Relaxed structures: P4/nmm BiOI(001) on Pm-3m SrTiO3(100)

1 cell of BiOI(001) on 1 of SrTiO3(100), with [010] along [010]; the film is strained by −2.3% and −2.3% in the plane and +5.1% along its normal. The learned potential PET-MAD placed the film on the substrate, for up to three pairs of terminations. DFT then relaxed up to 6 Å on each side of the interface, with the rest of the substrate held and the rest of the film rigid, and the same atoms of each slab alone.

The interface (4 Bi, 4 I, 19 O, 5 Sr and 5 Ti atoms), relaxed in r2SCAN+rVV10:
37
Lattice="3.902 0 0 0 3.902 0 0 0 50.4" pbc="T T F"
O 1.989 0.035 6.888
O 0.046 1.979 6.894
Ti 1.89 1.905 6.982
Sr 3.867 3.886 8.722
O 1.97 1.957 8.822
O 1.979 0.001 10.773
Ti 1.908 1.948 10.79
O 0.022 1.952 10.773
Sr 0 0 12.712
O 1.951 1.951 12.712
O 1.951 0 14.663
O 0 1.951 14.663
Ti 1.951 1.951 14.663
Sr 0 0 16.614
O 1.951 1.951 16.614
O 1.951 0 18.565
O 0 1.951 18.565
Ti 1.951 1.951 18.565
Sr 3.901 0 20.472
O 1.951 1.951 20.5
O 1.949 0 22.463
Ti 1.948 1.95 22.512
O 3.901 1.951 22.465
Sr 3.896 3.901 24.221
O 1.953 1.952 24.41
I 1.881 0.014 27.47
Bi 3.834 1.966 29.388
O 3.833 0.015 30.631
O 1.881 1.964 30.632
Bi 1.882 0.013 31.887
I 3.832 1.964 33.797
I 1.881 0.012 37.173
Bi 3.833 1.964 39.079
O 3.831 0.012 40.332
O 1.882 1.961 40.335
Bi 1.878 0.01 41.589
I 3.835 1.962 43.494

The strained slab of P4/nmm BiOI(001) alone (4 Bi, 4 I and 4 O atoms), relaxed in r2SCAN+rVV10:
12
Lattice="3.902 0 0 0 3.902 0 0 0 30.24" pbc="T T F"
I 1.882 0.015 7.111
Bi 3.828 1.965 9.014
O 3.831 0.015 10.268
O 1.88 1.966 10.27
Bi 1.881 0.016 11.523
I 3.831 1.967 13.433
I 1.88 0.015 16.808
Bi 3.832 1.967 18.715
O 3.83 0.015 19.968
O 1.881 1.964 19.971
Bi 1.877 0.013 21.225
I 3.833 1.965 23.129

The interface (4 Bi, 4 I, 19 O, 5 Sr and 5 Ti atoms), relaxed in r2SCAN+rVV10:
37
Lattice="3.902 0 0 0 3.902 0 0 0 50.4" pbc="T T F"
O 1.948 1.948 6.9
Sr 0.004 0.002 7.108
O 3.901 1.949 8.846
Ti 1.952 1.952 8.8
O 1.95 3.9 8.845
O 1.95 1.949 10.811
Sr 0.002 0.001 10.854
O 1.951 0 12.746
O 0 1.951 12.746
Ti 1.951 1.951 12.746
Sr 0 0 14.697
O 1.951 1.951 14.697
O 1.951 0 16.648
O 0 1.951 16.648
Ti 1.951 1.951 16.648
Sr 0 0 18.599
O 1.951 1.951 18.599
O 1.951 0.002 20.54
Ti 1.947 1.945 20.529
O 0.001 1.953 20.539
O 1.96 1.963 22.495
Sr 3.882 3.88 22.596
Ti 1.897 1.891 24.344
O 1.976 0.039 24.415
O 0.033 1.98 24.414
I 2.008 2.047 27.516
Bi 0.058 0.1 29.388
O 2.008 0.097 30.641
O 0.055 2.047 30.64
Bi 2.006 2.048 31.892
I 0.055 0.097 33.802
I 2.006 2.047 37.178
Bi 0.056 0.097 39.084
O 2.006 0.094 40.34
O 0.054 2.047 40.337
Bi 2.003 2.045 41.595
I 0.057 0.095 43.499
